Relaxed surfaces of Pb2Li6SrO6 (R-3)

Miller indices refer to the conventional cell with roughly a = 5.8 Å, c = 17.2 Å. A slab's termination, or an adsorbate's site, needn't be the most stable one. Unless it was free, the lattice is the bulk crystal's, which may come from another functional.

A (2-1-16) slab (60 Li, 60 O, 20 Pb and 10 Sr atoms), relaxed in r2SCAN with the first 60 atoms held:
150
Lattice="10.1963 0 0 -3.3988 17.0834 0 0 0 26.0637" pbc="T T F"
O 5.09 2.605 11.283
O -1.707 11.146 11.283
O 1.86 2.423 11.474
O 8.345 2.413 11.484
O 1.547 10.955 11.484
O 5.258 10.965 11.474
Li 0.017 1.517 11.587
Pb 6.798 4.057 11.559
Li 3.416 10.059 11.587
Pb 0 12.599 11.559
Li 3.556 1.309 11.806
Li 6.623 1.329 11.784
Li -0.174 9.871 11.784
Li 6.955 9.851 11.806
Sr 3.399 4.485 11.965
Sr 6.798 13.026 11.965
Li 0.174 7.64 12.147
Li 3.241 7.66 12.125
Li 3.573 16.181 12.147
Li 6.64 16.202 12.125
Li 6.78 7.452 12.344
Li -0.017 15.993 12.344
Pb 0 4.912 12.372
O 8.649 6.556 12.447
Pb 3.399 13.454 12.372
O 1.852 15.097 12.447
O 4.938 6.546 12.457
O -1.86 15.088 12.457
O 1.707 6.364 12.648
O 5.106 14.906 12.648
O -0.008 0.576 13.415
O 3.391 9.118 13.415
O 3.247 0.385 13.616
O 6.958 0.394 13.606
O 0.16 8.936 13.606
O 6.645 8.927 13.616
Pb 1.699 2.029 13.692
Li 8.514 8.03 13.72
Pb 5.098 10.57 13.692
Li 1.716 16.572 13.72
Li 1.857 7.822 13.939
Li 4.924 7.843 13.917
Li -1.874 16.384 13.917
Li 5.256 16.364 13.939
Sr 8.497 2.456 14.098
Sr 1.699 10.998 14.098
Li 5.273 5.611 14.279
Li 8.34 5.631 14.258
Li -1.525 14.153 14.279
Li 1.542 14.173 14.258
Pb 5.098 2.883 14.505
Li 1.682 5.423 14.477
Pb -1.699 11.425 14.505
Li 5.081 13.965 14.477
O -0.16 4.517 14.59
O 3.551 4.527 14.58
O 3.239 13.059 14.59
O 6.95 13.069 14.58
O 6.806 4.336 14.781
O 0.008 12.878 14.781
Li 6.818 10.487 7.891
Pb 5.098 13.077 7.901
Sr 0.036 0.282 8.024
Pb 6.717 0.556 7.989
Li 0.045 3.105 8.013
Pb -0.023 9.013 7.969
Li 3.304 2.508 8.156
Li 6.953 3.239 8.174
O 8.498 1.946 8.288
O 1.511 1.969 8.344
O 5.293 2.146 8.273
O -1.568 10.565 8.303
Li 0.039 11.708 8.342
O 1.523 10.412 8.433
O 5.086 10.851 8.402
Li 3.394 9.989 8.458
Pb 1.887 5.781 8.586
O 0.141 4.635 9.127
O 3.183 4.304 9.385
O 7.13 4.515 9.444
O 3.479 13.24 9.355
Li 4.992 3.582 9.486
Li -2.128 12.011 9.483
Li 2.015 11.997 9.523
O 0.317 13.139 9.469
O 6.535 13.112 9.562
Li 8.724 3.361 9.744
Li 1.571 3.288 9.803
Sr 8.52 6.576 9.906
Sr 1.848 15.053 9.873
Li 4.962 1.14 10.019
Li -1.764 9.672 10.024
Li 5.331 9.78 10.005
Li 1.91 1.075 10.108
Pb 5.031 7.068 10.14
Li 4.852 12.035 10.074
O 6.657 0.085 10.189
O -0.137 8.498 10.238
Li 1.612 9.473 10.182
Pb -1.696 15.408 10.206
O 0.099 0.039 10.339
Li 8.412 0.887 10.287
O 3.55 8.701 10.267
O 6.812 8.397 10.456
O 0.019 16.909 10.495
O 8.482 7.085 15.608
O 1.681 15.657 15.568
O 4.999 15.443 15.725
O 1.549 6.781 15.797
O 5.235 6.984 15.826
Li 6.883 14.595 15.777
Pb 6.794 0.074 15.857
Li 3.486 6.009 15.882
Pb 0.067 8.414 15.924
O -1.559 15.397 15.875
Li 0.246 3.447 15.989
Li 6.862 5.811 16.04
Li 0.136 14.342 16.045
Li 3.188 14.408 15.956
Li -0.233 5.703 16.059
Sr 3.251 0.429 16.191
Sr 6.774 8.906 16.157
Li 6.57 12.122 16.32
Li 3.527 12.194 16.26
O 8.759 2.37 16.502
Li 3.083 3.485 16.541
O 4.781 2.343 16.595
Li 7.226 3.471 16.58
O -2.032 10.967 16.62
Li 0.106 11.901 16.578
O 1.62 2.242 16.709
O 1.915 11.178 16.679
O 4.957 10.847 16.937
Pb 3.211 9.701 17.478
O 3.575 5.07 17.631
Li 1.704 5.493 17.606
Li 5.059 3.774 17.722
O 0.012 4.631 17.662
O 3.587 13.513 17.72
O 6.666 4.917 17.76
O -0.195 13.337 17.791
O 6.796 13.536 17.776
Li -1.854 12.243 17.889
Li 1.794 12.974 17.908
Sr 5.062 15.2 18.04
Pb 5.121 6.469 18.095
Li 5.053 12.377 18.051
Pb -1.618 14.927 18.075
Pb 0.001 2.406 18.163
Li 8.476 4.996 18.173

A (0001) slab (24 Li, 24 O, 8 Pb and 4 Sr atoms), relaxed in r2SCAN with the first 18 atoms held:
60
Lattice="5.8868 0 0 0 10.1963 0 0 0 27.7783" pbc="T T F"
O 4.823 1.86 12.056
O 1.865 3.247 12.056
O 5.086 5.09 12.056
O 1.879 6.958 12.056
O 4.809 8.345 12.056
O 2.143 10.188 12.056
Pb 2.943 1.699 13.299
Pb 0 6.798 13.299
Sr 0 3.399 13.889
Sr 2.943 8.497 13.889
Pb 0 0 14.479
Pb 2.943 5.098 14.479
O 0.801 1.707 15.722
O 4.022 3.551 15.722
O 1.064 4.938 15.722
O 3.744 6.806 15.722
O 1.078 8.649 15.722
O 4.008 10.036 15.722
Sr 0.044 10.145 8.145
Pb 3.008 1.922 8.245
Pb 5.764 6.611 8.224
O 1.163 1.554 9.446
O 0.801 8.424 9.442
O 4.054 0.278 9.469
O 0.878 5.241 9.531
O 3.738 3.341 9.619
O 4.062 6.688 9.581
Li 2.145 6.8 9.81
Li 1.777 3.579 9.994
Li 4.858 4.922 10.044
Li 2.269 10.123 10.143
Li 4.921 1.976 10.19
Li 4.793 8.283 10.19
Li 0.956 1.592 11.438
Li 1.049 5.175 11.427
Li 0.997 8.565 11.4
Li 3.773 3.589 11.536
Li 3.782 6.616 11.503
Li 4.228 10.194 11.517
Li 5.058 8.306 16.242
Li 1.987 0.107 16.34
Li 4.603 1.702 16.261
Li 5.048 5.28 16.275
Li 1.946 3.331 16.378
Li 1.895 6.72 16.351
Li 0.674 1.772 17.635
Li 4.037 3.613 17.588
Li 3.909 9.92 17.589
Li 3.972 6.974 17.734
Li 1.166 8.317 17.785
Li 0.798 5.095 17.969
O 4.768 5.207 18.198
O 2.066 6.655 18.247
O 5.092 8.555 18.159
O 1.781 0.145 18.333
O 4.777 1.422 18.309
O 2.142 3.472 18.336
Pb 5.822 9.974 19.533
Sr 2.899 1.751 19.633
Pb 3.067 5.285 19.554

A (10-14) slab (24 Li, 24 O, 8 Pb and 4 Sr atoms), relaxed in r2SCAN with the first 24 atoms held:
60
Lattice="5.8868 0 0 0 9.193 0 0 0 29.6463" pbc="T T F"
O 1.879 5.328 12.066
Li 4.714 2.892 12.48
Li 3.844 5.186 12.719
O 0.801 2.484 12.89
Sr 0 0 13.107
O 5.086 6.709 13.324
Li 2.043 4.007 13.495
Li 1.173 6.301 13.734
O 4.008 3.865 14.148
O 1.865 8.072 14.565
Pb 2.943 0.86 14.687
Li 3.814 7.454 14.784
Li 5.016 5.509 14.863
Pb 0 2.91 14.959
O 1.078 4.891 15.082
O 4.823 9.097 15.498
Li 1.771 6.662 15.912
Li 0.9 8.955 16.151
O 3.744 6.254 16.323
Sr 2.943 3.77 16.539
O 2.143 1.285 16.756
Li 4.987 7.777 16.927
Li 4.116 0.877 17.166
O 1.064 7.635 17.58
Pb 3.205 2.562 7.692
O 2.105 0.801 7.821
Li 3.752 9.135 8.325
Li 0.778 1.886 8.739
O 4.806 1.572 8.814
Li 1.655 8.74 9.075
O 3.232 7.691 9.431
O 2.091 3.051 9.786
Sr 2.98 5.284 9.805
Li 5.258 0.646 10.329
Li 3.991 2.547 10.301
O 1.054 0.065 10.865
O 4.793 4.33 11.133
Pb 0.008 6.283 11.248
Li 2.009 1.719 11.314
Li 0.834 3.656 11.309
Pb 2.966 8.316 11.523
O 4 1.185 11.659
O 4.83 2.585 17.987
Pb 5.864 4.647 18.124
Li 2.109 0.114 18.338
Li 0.934 2.051 18.333
Pb 2.935 6.68 18.398
O 4.037 8.633 18.513
O 1.889 3.704 18.781
Li 4.839 1.223 19.345
Li 3.572 3.124 19.318
Sr 5.85 7.679 19.841
O 0.853 0.719 19.861
O 5.598 5.271 20.216
Li 1.289 4.223 20.571
O 4.024 2.198 20.832
Li 2.166 1.883 20.908
Li 5.078 3.828 21.322
O 0.838 2.969 21.825
Pb 5.626 1.208 21.954
